Relaxed structures: Fm-3m LiBr(110) on P63/mmc InSe(0001)

4 cells of LiBr(110) on 6 of InSe(0001), with [1-10] along [11-20]; the film is strained by +4.6% and −3.9% in the plane and +0.4% along its normal. The learned potential PET-MAD placed the film on the substrate, for up to three pairs of terminations. DFT then relaxed up to 6 Å on each side of the interface, with the rest of the substrate held and the rest of the film rigid, and the same atoms of each slab alone.

The interface (40 Br, 36 In, 40 Li and 36 Se atoms), relaxed in r2SCAN+rVV10:
152
Lattice="4.0256 0 0 0 20.9178 0 0 0 56" pbc="T T F"
Se 0.006 2.33 6.578
Se 2.019 5.816 6.578
Se 0.006 9.303 6.578
Se 2.019 12.789 6.578
Se 0.006 16.275 6.578
Se 2.019 19.762 6.578
In 2.019 1.17 7.847
In 0.006 4.656 7.847
In 2.019 8.142 7.847
In 0.006 11.629 7.847
In 2.019 15.115 7.847
In 0.006 18.601 7.847
In 2.013 1.162 10.645
In 0 4.648 10.645
In 2.013 8.135 10.645
In 0 11.621 10.645
In 2.013 15.107 10.645
In 0 18.594 10.645
Se 0 2.324 11.913
Se 2.013 5.811 11.913
Se 0 9.297 11.913
Se 2.013 12.783 11.913
Se 0 16.269 11.913
Se 2.013 19.756 11.913
Se 2.013 1.162 15.042
Se 0 4.648 15.042
Se 2.013 8.135 15.042
Se 0 11.621 15.042
Se 2.013 15.107 15.042
Se 0 18.594 15.042
In 0 2.324 16.309
In 2.013 5.811 16.309
In 0 9.297 16.309
In 2.013 12.783 16.309
In 0 16.269 16.309
In 2.013 19.756 16.309
In 0 2.324 19.1
In 2.013 5.811 19.1
In 0 9.297 19.1
In 2.013 12.783 19.1
In 0 16.269 19.1
In 2.013 19.756 19.1
Se 2.013 1.162 20.368
Se 0 4.648 20.368
Se 2.013 8.135 20.368
Se 0 11.621 20.368
Se 2.013 15.107 20.368
Se 0 18.594 20.368
Se 0 2.324 23.497
Se 2.013 5.811 23.497
Se 0 9.297 23.497
Se 2.013 12.783 23.497
Se 0 16.269 23.497
Se 2.013 19.756 23.497
In 2.016 1.161 24.749
In 4.025 4.651 24.751
In 2.013 8.136 24.779
In 4.022 11.62 24.751
In 2.014 15.11 24.751
In 4.025 18.595 24.779
In 2.06 1.162 27.515
In 0.003 4.644 27.526
In 3.972 11.625 27.518
In 2.006 15.098 27.525
In 2.012 8.134 27.591
In 4.02 18.59 27.59
Se 0.055 2.317 28.762
Se 2.009 5.781 28.823
Se 4.022 9.327 28.84
Se 1.951 12.775 28.771
Se 4.025 16.236 28.819
Se 2.009 19.783 28.839
Br 3.075 7.501 32.038
Br 3.08 17.975 32.038
Br 2.857 2.281 32.085
Br 3.289 12.738 32.066
Li 2.988 4.903 32.395
Li 3.158 10.105 32.373
Li 3.159 15.369 32.38
Li 2.99 20.572 32.386
Li 1.269 12.738 33.747
Li 0.854 2.28 33.767
Li 1.06 7.509 33.753
Li 1.075 17.97 33.754
Br 0.987 4.899 34.003
Br 1.133 10.12 33.989
Br 1.134 15.357 33.99
Br 0.989 20.58 34
Br 3.073 7.512 35.937
Br 3.074 12.74 35.944
Br 3.07 17.968 35.936
Br 3.072 2.281 35.951
Li 3.075 4.898 36.025
Li 3.075 10.127 36.019
Li 3.078 15.354 36.02
Li 3.072 20.583 36.022
Li 1.06 2.281 37.855
Br 1.06 4.896 37.855
Li 1.06 7.511 37.855
Br 1.06 10.125 37.855
Li 1.06 12.74 37.855
Br 1.06 15.355 37.855
Li 1.06 17.97 37.855
Br 1.06 20.584 37.855
Br 3.073 2.281 39.786
Li 3.073 4.896 39.786
Br 3.073 7.511 39.786
Li 3.073 10.125 39.786
Br 3.073 12.74 39.786
Li 3.073 15.355 39.786
Br 3.073 17.97 39.786
Li 3.073 20.584 39.786
Li 1.06 2.281 41.718
Br 1.06 4.896 41.718
Li 1.06 7.511 41.718
Br 1.06 10.125 41.718
Li 1.06 12.74 41.718
Br 1.06 15.355 41.718
Li 1.06 17.97 41.718
Br 1.06 20.584 41.718
Br 3.073 2.281 43.65
Li 3.073 4.896 43.65
Br 3.073 7.511 43.65
Li 3.073 10.125 43.65
Br 3.073 12.74 43.65
Li 3.073 15.355 43.65
Br 3.073 17.97 43.65
Li 3.073 20.584 43.65
Li 1.06 2.287 45.444
Li 1.06 7.516 45.444
Li 1.06 12.746 45.444
Li 1.06 17.975 45.444
Br 1.06 4.899 45.553
Br 1.06 10.129 45.553
Br 1.06 15.358 45.553
Br 1.06 20.588 45.553
Br 3.079 2.281 47.455
Br 3.079 7.511 47.455
Br 3.079 12.74 47.455
Br 3.079 17.97 47.455
Li 3.091 4.898 47.756
Li 3.091 10.128 47.756
Li 3.091 15.357 47.756
Li 3.091 20.587 47.756
Li 1.066 2.282 49.025
Li 1.066 7.512 49.025
Li 1.066 12.741 49.025
Li 1.066 17.971 49.025
Br 1.072 4.896 49.471
Br 1.072 10.125 49.471
Br 1.072 15.355 49.471
Br 1.072 20.584 49.471

The strained slab of Fm-3m LiBr(110) alone (40 Br and 40 Li atoms), relaxed in r2SCAN+rVV10:
80
Lattice="4.0256 0 0 0 20.9178 0 0 0 30.72" pbc="T T F"
Br 3.072 2.282 6.641
Br 3.072 7.511 6.641
Br 3.072 12.741 6.641
Br 3.072 17.97 6.641
Li 3.071 4.897 7.087
Li 3.071 10.126 7.087
Li 3.071 15.356 7.087
Li 3.071 20.585 7.087
Li 1.061 2.284 8.355
Li 1.061 7.513 8.355
Li 1.061 12.743 8.355
Li 1.061 17.972 8.355
Br 1.059 4.896 8.657
Br 1.059 10.126 8.657
Br 1.059 15.355 8.657
Br 1.059 20.584 8.657
Br 3.073 2.281 10.561
Br 3.073 7.511 10.561
Br 3.073 12.74 10.561
Br 3.073 17.97 10.561
Li 3.075 4.899 10.665
Li 3.075 10.129 10.665
Li 3.075 15.358 10.665
Li 3.075 20.587 10.665
Li 1.061 2.281 12.462
Br 1.061 4.896 12.462
Li 1.061 7.511 12.462
Br 1.061 10.126 12.462
Li 1.061 12.74 12.462
Br 1.061 15.355 12.462
Li 1.061 17.97 12.462
Br 1.061 20.584 12.462
Br 3.074 2.281 14.394
Li 3.074 4.896 14.394
Br 3.074 7.511 14.394
Li 3.074 10.126 14.394
Br 3.074 12.74 14.394
Li 3.074 15.355 14.394
Br 3.074 17.97 14.394
Li 3.074 20.584 14.394
Li 1.061 2.281 16.326
Br 1.061 4.896 16.326
Li 1.061 7.511 16.326
Br 1.061 10.126 16.326
Li 1.061 12.74 16.326
Br 1.061 15.355 16.326
Li 1.061 17.97 16.326
Br 1.061 20.584 16.326
Br 3.074 2.281 18.258
Li 3.074 4.896 18.258
Br 3.074 7.511 18.258
Li 3.074 10.126 18.258
Br 3.074 12.74 18.258
Li 3.074 15.355 18.258
Br 3.074 17.97 18.258
Li 3.074 20.584 18.258
Li 1.061 2.287 20.052
Li 1.061 7.517 20.052
Li 1.061 12.746 20.052
Li 1.061 17.976 20.052
Br 1.06 4.9 20.161
Br 1.06 10.129 20.161
Br 1.06 15.359 20.161
Br 1.06 20.588 20.161
Br 3.08 2.282 22.063
Br 3.08 7.511 22.063
Br 3.08 12.741 22.063
Br 3.08 17.97 22.063
Li 3.092 4.899 22.364
Li 3.092 10.128 22.364
Li 3.092 15.357 22.364
Li 3.092 20.587 22.364
Li 1.067 2.282 23.632
Li 1.067 7.512 23.632
Li 1.067 12.741 23.632
Li 1.067 17.971 23.632
Br 1.073 4.896 24.079
Br 1.073 10.125 24.079
Br 1.073 15.355 24.079
Br 1.073 20.584 24.079
